Relaxed structures: amorphous La88Sr12 oxide

A learned potential made each cell by melting and quenching, and DFT then relaxed it at 0 K.

A cell of the glass, with its volume free (La36O59Sr5), relaxed in r2SCAN+rVV10:
100
Lattice="12.1785 0 0 0 12.1785 0 0 0 12.1785" pbc="T T T"
La 4.57 10.735 0.103
O 8.202 11.836 0.207
O 3.005 5.8 0.42
La 8.897 5.523 0.463
O 7.025 4.271 0.586
O 4.512 8.325 0.625
O 10.023 9.467 0.848
La 3.809 1.901 0.886
O 0.824 8.724 0.894
O 7.643 7.459 1.224
La 10.411 11.732 1.201
O 2.051 3.314 1.563
O 3.215 12.071 1.633
O 8.706 1.782 2.041
O 6.082 10.396 1.968
O 5.796 1.878 2.217
La 10.659 2.979 2.202
La 3.269 5.196 2.626
La 5.775 8.039 2.627
O 11.589 0.896 2.844
O 9.156 4.693 2.867
Sr 9.38 8.426 2.932
La 7.356 12.17 2.931
La 7.107 3.658 3.119
O 5.534 5.577 3.117
La 0.901 8.737 3.15
O 9.17 10.89 3.452
O 2.496 7.129 3.621
La 4.091 11.313 3.652
La 1.371 1.94 3.814
O 11.372 7.443 3.95
O 11.841 3.675 4.185
O 7.535 8 4.357
O 2.617 3.854 4.461
O 4.933 9.24 4.496
O 2.157 10.275 4.454
Sr 10.436 0.182 5.019
O 3.356 0.956 5.031
Sr 0.969 5.618 5.044
O 6.111 11.858 4.96
O 9.054 2.172 5.13
O 6.696 3.85 5.542
La 10.023 4.22 5.61
La 6.738 6.234 5.645
O 0.487 1.047 5.793
La 3.488 8.044 5.762
La 4.36 3.312 5.856
La 7.084 9.818 5.886
O 4.395 5.733 6.244
La 10.685 7.831 6.198
O 1.163 7.841 6.292
O 11.447 10.257 6.254
La 1.332 11.12 6.448
O 11.671 5.411 6.848
O 8.778 6.154 6.881
La 4.495 12.054 6.874
O 6.013 7.965 7.119
O 8.91 9.14 7.089
La 7.966 2.103 7.208
O 3.212 9.817 7.354
O 5.568 1.771 7.622
La 0.972 2.35 7.705
O 8.775 12.163 7.65
O 3.134 3.527 7.844
O 9.935 3.298 7.9
O 6.047 10.78 7.944
O 2.608 0.594 8.292
La 10.425 10.62 8.349
O 10.957 7.779 8.515
La 4.507 5.551 8.614
La 1.155 8.078 8.551
O 11.939 0.584 8.71
La 8.205 7.624 8.801
La 10.955 5.361 9.04
La 4.823 9.048 9.071
O 3.224 7.231 9.224
La 4.187 2.075 9.564
O 0.246 9.95 9.585
La 7.361 11.739 9.611
O 0.173 3.511 9.661
O 6.122 6.873 9.804
O 8.102 1.785 9.911
O 8.908 9.736 9.999
La 10.51 2.011 10.111
La 1.283 11.893 10.356
O 0.645 6.462 10.498
O 4.159 4.2 10.556
O 9.407 6.553 10.629
O 3.077 10.024 10.675
O 6.117 10.094 10.707
O 2.427 1.839 11.076
Sr 11.147 8.399 11.162
La 1.762 4.218 11.339
O 5.363 0.915 11.362
O 11.462 0.36 11.531
La 2.413 7.884 11.75
Sr 5.435 5.962 11.951
O 10.015 3.474 12.054
La 7.454 2.01 12.158
La 7.878 9.459 12.152

A cell of the glass, with its volume free (La36O59Sr5), relaxed in r2SCAN+rVV10:
100
Lattice="12.3095 0 0 0 12.3095 0 0 0 12.3095" pbc="T T T"
O 2.675 2.394 0.06
O 4.665 0.217 0.407
La 1.052 8.751 0.375
O 11.008 9.391 0.405
Sr 7.183 0.431 0.516
La 10.175 7.169 0.465
La 4.586 10.163 0.527
O 3.398 8.201 0.685
La 9.781 3.417 0.906
O 2.449 5.333 0.947
Sr 10.671 11.721 1.16
La 2.333 0.342 1.444
La 7.104 6.01 1.36
La 3.603 3.682 1.94
O 8.46 7.775 2.009
O 10.613 5.31 2.128
O 8.478 11.657 2.311
O 5.205 5.422 2.501
O 1.121 7.894 2.545
O 0.314 11.86 2.542
O 7.915 4.007 2.61
La 0.558 5.683 2.566
O 5.631 9.198 2.652
La 3.651 7.283 2.762
O 3.183 11.038 2.824
O 10.367 2.167 3.142
O 1.88 2.341 3.119
La 7.825 9.587 3.196
O 2.621 5.292 3.674
La 1.126 9.988 3.901
La 8.463 0.947 4.046
La 0.065 1.243 4.12
La 9.828 4.287 4.203
O 4.758 2.814 4.288
La 6.329 4.438 4.403
O 2.996 8.7 4.621
La 4.633 10.53 4.638
O 11.798 5.544 4.765
O 6.896 11.694 4.934
La 2.726 3.563 5.192
O 11.749 9.152 5.225
La 10.434 7.42 5.447
O 8.416 8.849 5.415
O 7.66 2.687 5.533
O 9.933 0.033 5.559
O 8.313 5.666 5.554
O 0.898 11.798 5.592
O 5.131 5.883 5.921
O 0.775 2.419 6.137
O 10.408 3.534 6.4
O 5.146 9.01 6.413
O 4.105 11.976 6.363
La 5.692 1.432 6.471
La 3.344 7.378 6.516
La 6.849 7.414 6.721
La 8.112 10.83 6.826
O 2.4 5.247 6.885
Sr 11.57 10.684 6.978
La 0.088 4.759 7.091
La 10.787 1.416 7.235
O 3.724 2.539 7.177
La 2.216 0.69 7.256
La 8.386 4.129 7.518
O 11.178 6.756 7.459
O 6.621 12.203 8.004
La 4.453 4.594 8.181
O 6.463 3.036 8.282
O 7.379 9.141 8.316
O 9.603 11.821 8.459
O 0.233 0.523 8.608
O 4.368 7.011 8.586
Sr 5.028 10.41 8.556
O 7.298 5.98 8.666
O 9.576 2.474 8.958
O 11.813 9.658 9.111
O 0.41 5.059 9.382
O 3.219 12.152 9.367
La 7.867 0.92 9.647
La 11.922 7.328 9.626
La 1.327 10.922 10.108
La 7.264 7.87 10.201
O 3.889 4.229 10.34
O 1.734 8.387 10.377
La 9.973 10.329 10.469
La 11.311 1.63 10.583
Sr 6.795 4.351 10.612
O 9.631 7.963 10.581
La 4.178 1.621 10.814
O 5.169 9.115 10.766
La 3.833 7.151 10.86
O 7.917 11.291 11.07
O 6.402 2.044 11.188
O 11.801 11.843 11.285
La 1.398 4.431 11.394
O 6.003 6.407 11.645
O 9.486 1.38 11.991
O 11.885 3.194 12.118
O 8.624 5.129 12.121
O 0.02 6.613 12.082
O 2.266 10.825 12.244

A cell of the glass, with its volume free (La36O59Sr5), relaxed in r2SCAN+rVV10:
100
Lattice="12.1821 0 0 0 12.1821 0 0 0 12.1821" pbc="T T T"
La 0.042 2.506 0.118
O 2.829 7.1 0.381
O 9.063 9.759 0.358
O 11.55 0.292 0.508
O 3.657 10.466 0.524
Sr 7.258 2.891 0.552
La 0.944 5.874 0.891
O 11.083 7.044 0.858
O 1.929 3.756 0.951
La 7.186 8.516 1.117
La 4.903 5.72 1.214
O 0.799 9.709 1.247
O 5.322 1.434 1.319
O 2.277 0.798 1.65
O 6.283 10.588 1.72
La 9.268 5.628 1.755
O 11.022 3.749 1.987
O 7.049 4.973 2.014
La 10.762 9.106 2.009
La 2.786 8.76 2.109
La 7.969 12.026 2.318
O 4.147 3.967 2.677
Sr 0.36 11.657 2.722
La 4.281 11.917 2.689
O 8.068 2.201 2.782
O 8.765 7.777 2.779
La 2.109 2.713 3.13
O 4.992 7.57 3.142
O 10.032 11.376 3.106
O 1.685 6.896 3.168
La 5.857 2.748 3.603
La 10.206 2.047 3.667
O 2.767 10.516 3.843
O 6.307 0.264 4.024
O 11.82 9.531 4.069
O 0.328 1.4 4.272
La 3.605 5.839 4.31
O 3.646 1.463 4.377
La 7.191 7.633 4.707
O 2.114 4.094 5.061
O 5.471 4.598 5.259
O 9.978 3.356 5.439
La 10.169 10.566 5.389
La 0.923 8.21 5.468
O 9.281 0.521 5.602
La 1.849 0.071 5.706
La 12.086 4.346 5.738
Sr 4.116 9.373 5.663
O 8.603 6.27 5.805
O 2.984 7.211 6.003
O 8.29 9.352 6.024
La 7 0.074 6.231
La 7.594 4.277 6.412
O 5.773 7.755 6.498
Sr 3.967 2.971 6.551
O 12.049 6.406 6.61
O 1.974 10.121 6.637
O 6.335 2.144 6.821
O 11.326 9.162 6.937
O 5.419 10.806 7.057
La 9.921 7.378 7.367
O 0.019 0.225 7.489
O 2.792 1.115 7.455
La 10.152 1.603 7.499
La 4.347 6.2 7.775
O 11.842 3.61 7.884
O 8.864 3.456 8.153
La 6.697 9.109 8.235
O 2.614 4.159 8.311
O 6.231 4.698 8.371
La 0.503 10.304 8.502
O 8.352 0.579 8.654
Sr 4.062 11.754 8.797
La 1.269 2.182 8.853
La 0.992 5.763 8.924
O 2.602 7.27 9.151
O 8.412 7.799 9.221
La 6.926 2.448 9.252
O 5.41 7.455 9.271
O 10.926 6.54 9.355
La 10.256 4.215 9.866
O 2.347 10.454 9.944
O 5.557 10.176 10.056
O 10.998 1.92 10.193
O 11.131 10.212 10.262
O 5.103 1.232 10.396
La 6.884 5.977 10.429
La 3.827 8.492 10.723
O 8.203 3.885 10.823
La 10.057 8.114 10.928
O 1.866 1.485 10.967
O 0.241 4.568 10.954
La 9.9 12.053 11.03
O 5.331 4.249 11.678
La 5.858 11.643 11.74
La 1.602 11.386 11.93
O 5.677 7.414 12.003
La 3.761 2.506 12.054
O 8.475 6.751 12.051
O 7.949 0.531 12.159

A cell of the glass, with its volume free (La36O59Sr5), relaxed in r2SCAN+rVV10:
100
Lattice="12.1509 0 0 0 12.1509 0 0 0 12.1509" pbc="T T T"
La 0.101 7.434 0.022
O 10.442 0.124 0.187
O 10.625 2.927 0.533
O 10.759 9.166 0.541
O 4.093 3.042 0.753
O 2.093 8.542 0.841
O 1.375 12.077 0.77
O 4.244 0.072 0.936
O 1.257 2.8 0.893
La 8.819 7.824 0.883
O 10.391 5.923 0.973
O 1.216 5.669 1.102
La 8.897 1.569 1.289
La 5.776 4.613 1.259
La 6.242 11.15 1.421
O 7.301 6.307 1.74
O 4.333 6.585 1.727
O 7.831 9.635 1.942
Sr 11.721 10.888 1.87
La 2.758 1.453 1.971
La 11.951 4.128 2.26
La 2.32 6.971 2.809
O 10.001 0.092 2.993
O 6.96 0.603 3.106
Sr 6.186 7.979 3.182
O 9.327 2.976 3.301
La 8.749 5.319 3.292
O 6.56 4.219 3.631
O 8.948 7.738 3.599
O 0.471 2.372 3.677
La 8.974 10.398 3.861
O 2.803 0.122 4.035
O 11.969 5.999 4.032
O 2.672 4.962 4.082
O 11.463 9.729 4.146
O 2.779 8.583 4.433
La 7.333 2.238 4.644
O 6.467 10.065 4.711
La 10.71 1.399 4.824
La 4.98 11.929 4.904
La 1.419 10.469 5.018
La 4.662 4.668 5.071
O 4.771 2.259 5.165
La 10.656 7.663 5.164
La 2.025 1.995 5.311
O 5.49 6.889 5.251
O 8.952 5.633 5.629
O 0.384 0.345 5.92
La 1.16 5.406 5.928
O 9.336 11.66 5.938
O 9.058 2.513 6.343
La 4.073 8.45 6.379
O 3.755 10.716 6.425
O 0.003 3.449 6.637
O 6.506 0.619 6.697
La 7.219 6.688 6.833
O 8.972 8.519 6.788
O 2.94 3.977 6.861
La 7.506 10.369 6.888
O 11.57 6.576 7.165
O 1.056 9.718 7.197
La 10.075 4.449 7.299
O 2.59 6.863 7.327
O 2.836 1.184 7.42
O 5.78 4.723 7.583
La 4.822 2.218 7.673
Sr 11.228 11.141 7.67
O 6.085 8.634 7.854
La 8.355 1.311 8.236
La 1.232 2.583 8.505
La 2.572 11.275 8.472
La 3.771 5.38 8.729
O 8.484 5.816 8.724
La 0.965 7.924 8.807
O 8.514 11.191 8.91
La 9.616 7.869 9.063
O 0.571 0.489 9.345
O 6.511 2.236 9.271
O 9.372 3.193 9.29
O 11.165 9.501 9.502
O 3.307 3.246 9.619
La 7.072 4.354 9.937
O 2.593 9.292 9.908
O 4.257 11.78 10.026
Sr 6.192 10.122 10.072
O 11.233 6.604 10.25
O 0.342 3.554 10.428
O 2.269 6.386 10.373
O 8.269 8.691 10.844
O 5.138 5.501 10.936
La 10.432 4.503 11.039
La 9.537 10.672 11.046
Sr 5.328 1.502 11.307
La 0.039 1.381 11.606
La 2.417 4.251 11.696
La 3.96 7.486 11.74
La 2.95 10.662 11.879
O 7.388 12.026 11.872
O 7.347 3.411 12.115
O 5.071 9.496 12.136

A cell of the glass, with its volume free (La36O59Sr5), relaxed in r2SCAN+rVV10:
100
Lattice="12.1466 0 0 0 12.1466 0 0 0 12.1466" pbc="T T T"
O 2.869 1.992 0.012
O 11.759 7.664 0.245
La 11.768 1.411 0.281
La 8.529 3.506 0.312
O 0.543 3.729 0.384
O 6.043 6.818 0.372
O 0.154 11.141 0.409
La 7.908 11.793 0.474
La 5.156 2.234 0.656
O 4.347 4.539 0.687
O 9.102 9.344 0.766
La 2.577 12.007 0.845
O 10.024 5.188 0.927
La 6.781 8.779 1.041
O 4.937 12.063 1.104
O 9.703 1.703 1.356
La 2.417 3.861 1.792
La 10.026 7.349 1.89
O 6.728 3.199 2.183
La 5.952 5.485 2.232
O 0.741 1.284 2.254
O 5.112 9.093 2.617
O 3.756 2.161 2.749
O 7.772 7.151 2.769
Sr 12.043 11 2.825
Sr 11.236 3.897 2.889
O 7.476 11.197 2.867
O 2.443 11.34 3.348
La 5.081 11.295 3.316
O 10.868 9.028 3.376
La 8.761 1.24 3.456
O 4.101 5.519 3.654
O 10.846 6.073 3.775
O 1.363 3.768 3.957
La 2.021 1.378 4.219
O 10.235 11.796 4.239
La 5.406 2.726 4.423
O 9.563 3.15 4.388
La 8.907 9.838 4.477
La 4.702 7.862 4.577
O 2.334 8.097 4.794
La 12.101 7.77 4.881
La 8.686 5.886 4.95
O 7.073 1.225 5.149
O 6.914 4.237 5.268
O 4.182 0.79 5.411
La 2.455 5.288 5.422
O 4.923 10.058 5.386
O 6.601 6.993 5.683
La 2.471 10.324 5.869
O 9.696 7.889 5.983
O 3.967 3.599 6.099
O 0.188 9.671 6.315
O 1.47 0.34 6.438
La 8.513 2.689 6.545
Sr 11.171 11.904 6.487
O 8.393 10.581 6.556
La 6.094 11.752 6.687
O 0.645 6.424 6.805
O 3.759 6.573 6.895
O 9.329 4.946 7.039
La 5.674 5.208 7.042
La 3.144 1.857 7.423
O 10.689 2.169 7.37
Sr 7.454 8.273 7.45
La 11.632 4.481 7.504
O 1.547 3.532 8.045
La 11.029 8.291 8.034
O 7.157 3.684 8.149
O 2.855 9.847 8.148
O 6.281 10.131 8.334
O 8.047 0.93 8.419
O 4.778 0.588 8.502
La 2.38 7.449 8.515
O 10.992 11.086 8.809
O 6.578 6.437 8.874
O 10.942 6.018 9.152
La 8.381 10.813 9.171
La 8.535 5.308 9.297
O 9.246 8.636 9.34
La 1.184 11.105 9.333
La 10.378 1.414 9.47
La 6.29 2.189 9.563
O 4.297 3.565 9.584
O 0.572 8.841 9.766
La 4.707 10.145 9.937
O 0.556 1.254 10.185
O 3.923 7.931 10.241
La 2.128 3.427 10.349
O 10.03 3.51 10.521
O 1.867 5.819 10.585
La 5.068 5.78 10.722
O 7.002 4.337 10.948
O 2.685 10.627 11.144
O 9.651 11.874 11.133
O 6.783 10.375 11.2
La 11.662 5.535 11.332
La 10.816 9.714 11.392
O 7.149 1.58 11.679
Sr 1.966 8.24 11.748
